Relaxed point defects in CsNaAlLiO3 (Cc)

Each is one defect in a periodic cell, named by the atoms that it adds and removes. Nearby atoms may have rearranged, and its site needn't be the most stable one. Unless it was free, the lattice is the bulk crystal's, which may come from another functional.

One Na vacancy (Al8Cs8Li8Na7O24, charge -1), loosely relaxed in r2SCAN:
55
Lattice="0.4391 -7.9624 -5.5409 -0.4391 -7.9624 5.5409 -9.1368 0 -5.55" pbc="T T T"
O -5.973 -8.28 -8.324
O -6.032 -5.529 -7.556
Al -5.415 -7.096 -7.077
O -8.441 -3.231 -6.982
O -8.523 -11.122 -6.902
O -3.674 -7.186 -6.928
Cs -8.958 -6.593 -6.929
Na -7.023 -9.559 -6.815
O -6.227 -7.678 -5.566
Li -7.671 -11.676 -5.295
Li -3.002 -7.598 -5.209
Li -7.743 -3.633 -5.248
O -6.359 -10.405 -4.693
O -1.551 -6.482 -4.726
O -6.281 -2.513 -4.74
Al -5.687 -8.838 -4.27
Cs -4.44 -13.249 -4.228
O -8.71 -12.842 -4.183
Cs -0.429 -9.275 -4.233
Cs -4.58 -5.038 -4.171
O -3.947 -8.792 -4.112
O -8.746 -4.823 -4.137
Na -7.309 -14.497 -3.973
Na -7.302 -6.429 -3.97
O -1.69 -12.122 -2.781
O -6.5 -8.221 -2.785
O -1.663 -4.295 -2.815
Li -7.801 -12.234 -2.591
Li -3.097 -8.281 -2.5
Li -7.908 -4.226 -2.528
O -1.659 -1.553 -2.02
O -6.567 -5.505 -1.942
Cs -4.59 -10.624 -1.593
O -1.749 -9.365 -1.592
Al -1.037 -3.141 -1.574
Al -1.13 -11.011 -1.473
Al -5.895 -7.073 -1.513
O -4.159 -7.14 -1.39
Cs -9.447 -6.644 -1.413
Na -2.723 -13.483 -1.246
Na -7.518 -9.523 -1.183
Na -2.715 -5.548 -1.224
Cs -4.433 -2.471 -1.115
O -1.837 -3.772 -0.103
O -1.906 -11.738 -0.016
O -6.662 -7.724 -0.018
Li -3.256 -7.76 0.194
O -2.021 -6.422 0.9
Al -1.321 -12.884 1.242
Cs -0.12 -9.226 1.301
Al -6.087 -8.904 1.254
Al -1.365 -4.823 1.277
O -4.342 -8.822 1.367
Na -2.921 -10.438 1.518
Li -3.454 -8.218 2.942

One Na vacancy (Al8Cs8Li8Na7O24, charge +1), relaxed in r2SCAN:
55
Lattice="0.4391 -7.9624 -5.5409 -0.4391 -7.9624 5.5409 -9.1368 0 -5.55" pbc="T T T"
O -5.966 -8.266 -8.325
O -6.054 -5.533 -7.53
Al -5.415 -7.108 -7.065
O -8.443 -3.205 -6.997
O -8.522 -11.103 -6.905
O -3.675 -7.177 -6.936
Cs -8.983 -6.635 -6.912
Na -7.021 -9.542 -6.826
O -6.226 -7.687 -5.566
Li -7.644 -11.71 -5.318
Li -7.737 -3.656 -5.279
Li -2.983 -7.621 -5.24
O -6.342 -10.406 -4.672
O -1.553 -6.478 -4.71
O -6.284 -2.509 -4.718
Al -5.69 -8.816 -4.261
Cs -4.444 -13.244 -4.212
O -8.709 -12.83 -4.196
Cs -9.211 -9.269 -4.211
Cs -0.407 -9.282 -4.24
Cs -4.553 -5.059 -4.177
O -3.948 -8.788 -4.115
O -8.75 -4.816 -4.145
Na -7.342 -14.513 -3.983
Na -7.304 -6.421 -3.978
O -1.688 -12.116 -2.783
O -6.497 -8.207 -2.786
O -1.654 -4.283 -2.819
Li -7.81 -12.223 -2.598
Li -3.094 -8.266 -2.516
Li -7.903 -4.209 -2.54
O -1.673 -1.557 -2.001
O -6.564 -5.496 -1.916
Cs -4.6 -10.623 -1.579
O -1.753 -9.369 -1.568
Al -1.043 -3.153 -1.565
Al -1.131 -11.031 -1.47
Al -5.899 -7.08 -1.503
O -4.156 -7.136 -1.404
Cs -9.459 -6.674 -1.429
Na -2.731 -13.472 -1.249
Na -7.52 -9.499 -1.179
Na -2.725 -5.523 -1.239
Cs -4.451 -2.512 -1.136
O -1.835 -3.77 -0.097
O -1.907 -11.739 -0.022
O -6.652 -7.722 -0.013
Li -3.252 -7.773 0.18
O -2.02 -6.415 0.911
Al -1.319 -12.869 1.245
Al -6.089 -8.883 1.26
Al -1.368 -4.799 1.282
O -4.341 -8.822 1.354
Na -2.928 -10.445 1.511
Li -3.468 -8.213 2.944

One Na vacancy (Al8Cs8Li8Na7O24, atomic moments summing to 0.9 μB), loosely relaxed in r2SCAN:
55
Lattice="0.4391 -7.9624 -5.5409 -0.4391 -7.9624 5.5409 -9.1368 0 -5.55" pbc="T T T"
O -5.98 -8.259 -8.328
O -6.05 -5.525 -7.544
Al -5.418 -7.096 -7.07
O -8.442 -3.214 -6.986
O -8.527 -11.1 -6.912
O -3.679 -7.176 -6.936
Cs -8.965 -6.602 -6.929
Na -7.018 -9.548 -6.83
O -6.237 -7.679 -5.568
Li -7.66 -11.695 -5.318
Li -7.741 -3.647 -5.268
Li -2.993 -7.606 -5.228
O -6.352 -10.397 -4.69
O -1.557 -6.474 -4.718
O -6.289 -2.508 -4.722
Al -5.691 -8.816 -4.268
Cs -4.452 -13.241 -4.213
O -8.714 -12.823 -4.196
Cs -9.236 -9.264 -4.218
Cs -0.411 -9.272 -4.238
Cs -4.565 -5.051 -4.173
O -3.949 -8.789 -4.117
O -8.754 -4.825 -4.145
Na -7.326 -14.487 -3.99
Na -7.306 -6.426 -3.968
O -1.695 -12.127 -2.782
O -6.502 -8.218 -2.786
O -1.663 -4.285 -2.816
Li -7.814 -12.221 -2.601
Li -3.096 -8.272 -2.511
Li -7.911 -4.222 -2.533
O -1.671 -1.547 -2.006
O -6.571 -5.5 -1.929
Cs -4.607 -10.612 -1.567
O -1.76 -9.376 -1.588
Al -1.039 -3.139 -1.573
Al -1.134 -11.03 -1.474
Al -5.903 -7.076 -1.508
O -4.16 -7.135 -1.401
Cs -9.461 -6.67 -1.421
Na -2.743 -13.468 -1.233
Na -7.53 -9.503 -1.172
Na -2.723 -5.528 -1.242
Cs -4.443 -2.492 -1.135
O -1.843 -3.763 -0.105
O -1.913 -11.725 -0.018
O -6.662 -7.72 -0.016
Li -3.27 -7.763 0.185
O -2.027 -6.412 0.9
Al -1.325 -12.871 1.244
Al -6.093 -8.887 1.259
Al -1.37 -4.798 1.273
O -4.346 -8.82 1.359
Na -2.936 -10.442 1.529
Li -3.469 -8.217 2.946
